Relaxed structures: P42/mnm MnF2(100) on P4mm BaTiO3(110)

3 cells of MnF2(100) on 2 of BaTiO3(110), with [01-1] along [1-10]; the film is strained by −0.2% and −4.7% in the plane and +2.7% along its normal. The learned potential PET-MAD placed the film on the substrate, for up to three pairs of terminations. DFT then relaxed up to 6 Å on each side of the interface, with the rest of the substrate held and the rest of the film rigid, and the same atoms of each slab alone.

The interface (14 Ba, 48 F, 24 Mn, 42 O and 14 Ti atoms), relaxed in r2SCAN+rVV10:
142
Lattice="0 5.6231 0 -8.0758 0 0 0 0 53.76" pbc="T T F"
O -6.103 1.396 7.128
O -2.065 1.396 7.128
Ba -4.04 5.618 8.15
Ba -0.002 5.618 8.15
O -4.111 2.929 8.311
O -0.073 2.929 8.311
Ti -6.017 2.592 8.392
Ti -1.979 2.592 8.392
O -6.12 4.353 9.635
O -2.082 4.353 9.635
O -6.091 1.456 9.799
O -2.053 1.456 9.799
Ba -8.06 2.79 11.148
Ba -4.022 2.79 11.148
Ti -5.972 5.542 11.105
Ti -1.935 5.542 11.105
O -4.129 5.612 11.103
O -0.091 5.612 11.103
O -6.101 1.406 12.531
O -2.063 1.406 12.531
O -6.101 4.217 12.531
O -2.063 4.217 12.531
Ba -8.063 0 13.936
Ba -4.025 0 13.936
Ti -5.989 2.812 13.936
O -4.123 2.812 13.936
Ti -1.951 2.812 13.936
O -0.085 2.812 13.936
O -6.101 1.406 15.342
O -2.063 1.406 15.342
O -6.101 4.217 15.342
O -2.063 4.217 15.342
Ti -5.989 0 16.748
O -4.123 0 16.748
Ti -1.951 0 16.748
O -0.085 0 16.748
Ba -8.063 2.812 16.748
Ba -4.025 2.812 16.748
O -6.101 1.406 18.154
O -2.063 1.406 18.154
O -6.101 4.217 18.154
O -2.063 4.217 18.154
Ba -8.063 0 19.56
Ba -4.025 0 19.56
Ti -5.989 2.812 19.56
O -4.123 2.812 19.56
Ti -1.951 2.812 19.56
O -0.085 2.812 19.56
O -6.082 1.416 20.962
O -2.032 1.381 20.982
O -6.076 4.225 20.986
O -2.041 4.185 20.952
Ti -1.9 0.034 22.408
Ba -8.031 2.811 22.355
Ba -3.955 2.805 22.382
Ti -5.919 5.581 22.363
O -4.081 5.616 22.361
O -0.039 5.614 22.411
O -2.025 1.317 23.811
O -5.988 1.449 23.761
O -2.032 4.162 23.763
O -6.002 4.288 23.828
Ti -5.92 2.713 25.131
O -8.057 2.847 25.067
Ti -1.816 2.931 25.21
Ba -7.955 5.606 25.211
Ba -3.951 0.039 25.279
O -4.048 2.811 25.332
O -6.174 1.461 26.476
O -1.888 4.2 26.489
F -1.751 1.394 26.633
F -5.965 4.122 26.7
F -3.833 5.559 27.868
Mn -4.335 3.551 27.967
Mn -1.767 5.304 28.134
Mn -6.908 1.655 28.21
F -7.839 5.55 28.853
F -5.085 1.972 29.118
F -2.574 3.543 29.112
F -7.854 2.772 29.574
F -5.203 4.527 29.703
F -2.225 0.754 29.832
Mn -4.246 0.617 30.482
Mn -7.027 4.486 30.605
Mn -1.654 2.577 30.665
F -6.192 0.602 31.463
F -0.796 4.288 31.54
F -3.523 2.312 31.595
F -3.478 5.173 32.11
F -0.787 1.484 32.184
F -6.223 3.392 32.189
Mn -6.985 1.633 33.107
Mn -4.293 3.508 33.107
Mn -1.602 5.382 33.107
F -5.112 1.835 34.081
F -2.42 3.71 34.081
F -7.804 5.584 34.081
F -2.42 0.898 34.616
F -7.804 2.773 34.616
F -5.112 4.647 34.616
Mn -4.293 0.696 35.589
Mn -1.602 2.57 35.589
Mn -6.985 4.445 35.589
F -6.167 0.494 36.563
F -3.475 2.368 36.563
F -0.783 4.243 36.563
F -0.783 1.431 37.098
F -6.167 3.305 37.098
F -3.475 5.18 37.098
Mn -6.985 1.633 38.072
Mn -4.293 3.508 38.072
Mn -1.602 5.382 38.072
F -5.112 1.835 39.045
F -2.42 3.71 39.045
F -7.804 5.584 39.045
F -2.42 0.898 39.58
F -7.804 2.773 39.58
F -5.112 4.647 39.58
Mn -4.293 0.696 40.554
Mn -1.602 2.57 40.554
Mn -6.985 4.445 40.554
F -6.167 0.494 41.527
F -3.475 2.368 41.527
F -0.783 4.243 41.527
F -0.783 1.431 42.063
F -6.167 3.305 42.063
F -3.475 5.18 42.063
Mn -6.985 1.633 43.036
Mn -4.293 3.508 43.036
Mn -1.602 5.382 43.036
F -5.112 1.835 44.009
F -2.42 3.71 44.009
F -7.804 5.584 44.009
F -2.42 0.898 44.545
F -7.804 2.773 44.545
F -5.112 4.647 44.545
Mn -4.293 0.696 45.518
Mn -1.602 2.57 45.518
Mn -6.985 4.445 45.518
F -6.167 0.494 46.492
F -3.475 2.368 46.492
F -0.783 4.243 46.492

The strained slab of P42/mnm MnF2(100) alone (48 F and 24 Mn atoms), relaxed in r2SCAN+rVV10:
72
Lattice="0 5.6231 0 -8.0758 0 0 0 0 33.6" pbc="T T F"
F -0.057 1.486 7.12
F -5.44 3.36 7.121
F -2.748 5.233 7.121
Mn -6.377 1.837 8.04
Mn -3.685 3.712 8.04
Mn -0.992 5.586 8.04
F -7.127 0.056 8.982
F -4.436 1.93 8.981
F -1.743 3.805 8.982
F -1.757 1.012 9.632
F -7.14 2.886 9.633
F -4.449 4.761 9.632
Mn -3.65 0.854 10.57
Mn -0.958 2.728 10.57
Mn -6.342 4.603 10.57
F -5.519 0.662 11.54
F -2.827 2.537 11.539
F -0.135 4.411 11.54
F -0.135 1.598 12.105
F -5.519 3.472 12.105
F -2.827 5.346 12.105
Mn -6.333 1.777 13.077
Mn -3.641 3.652 13.077
Mn -0.949 5.526 13.077
F -7.151 0.105 14.05
F -4.459 1.979 14.05
F -1.767 3.854 14.05
F -1.767 1.042 14.586
F -7.151 2.917 14.586
F -4.459 4.791 14.586
Mn -3.641 0.84 15.559
Mn -0.949 2.714 15.559
Mn -6.333 4.589 15.559
F -5.515 0.638 16.532
F -2.823 2.512 16.532
F -0.131 4.387 16.532
F -0.131 1.575 17.068
F -5.515 3.449 17.068
F -2.823 5.324 17.068
Mn -6.333 1.777 18.041
Mn -3.641 3.652 18.041
Mn -0.949 5.526 18.041
F -7.151 0.105 19.014
F -4.459 1.979 19.014
F -1.767 3.854 19.014
F -1.767 1.042 19.55
F -7.151 2.917 19.55
F -4.459 4.791 19.55
Mn -3.641 0.84 20.523
Mn -0.949 2.714 20.523
Mn -6.333 4.589 20.523
F -5.515 0.638 21.497
F -2.823 2.512 21.497
F -0.131 4.387 21.497
F -0.131 1.575 22.032
F -5.515 3.449 22.032
F -2.823 5.324 22.032
Mn -6.333 1.777 23.005
Mn -3.641 3.652 23.005
Mn -0.949 5.526 23.005
F -7.151 0.105 23.979
F -4.459 1.979 23.979
F -1.767 3.854 23.979
F -1.767 1.042 24.514
F -7.151 2.917 24.514
F -4.459 4.791 24.514
Mn -3.641 0.84 25.488
Mn -0.949 2.714 25.488
Mn -6.333 4.589 25.488
F -5.515 0.638 26.461
F -2.823 2.512 26.461
F -0.131 4.387 26.461
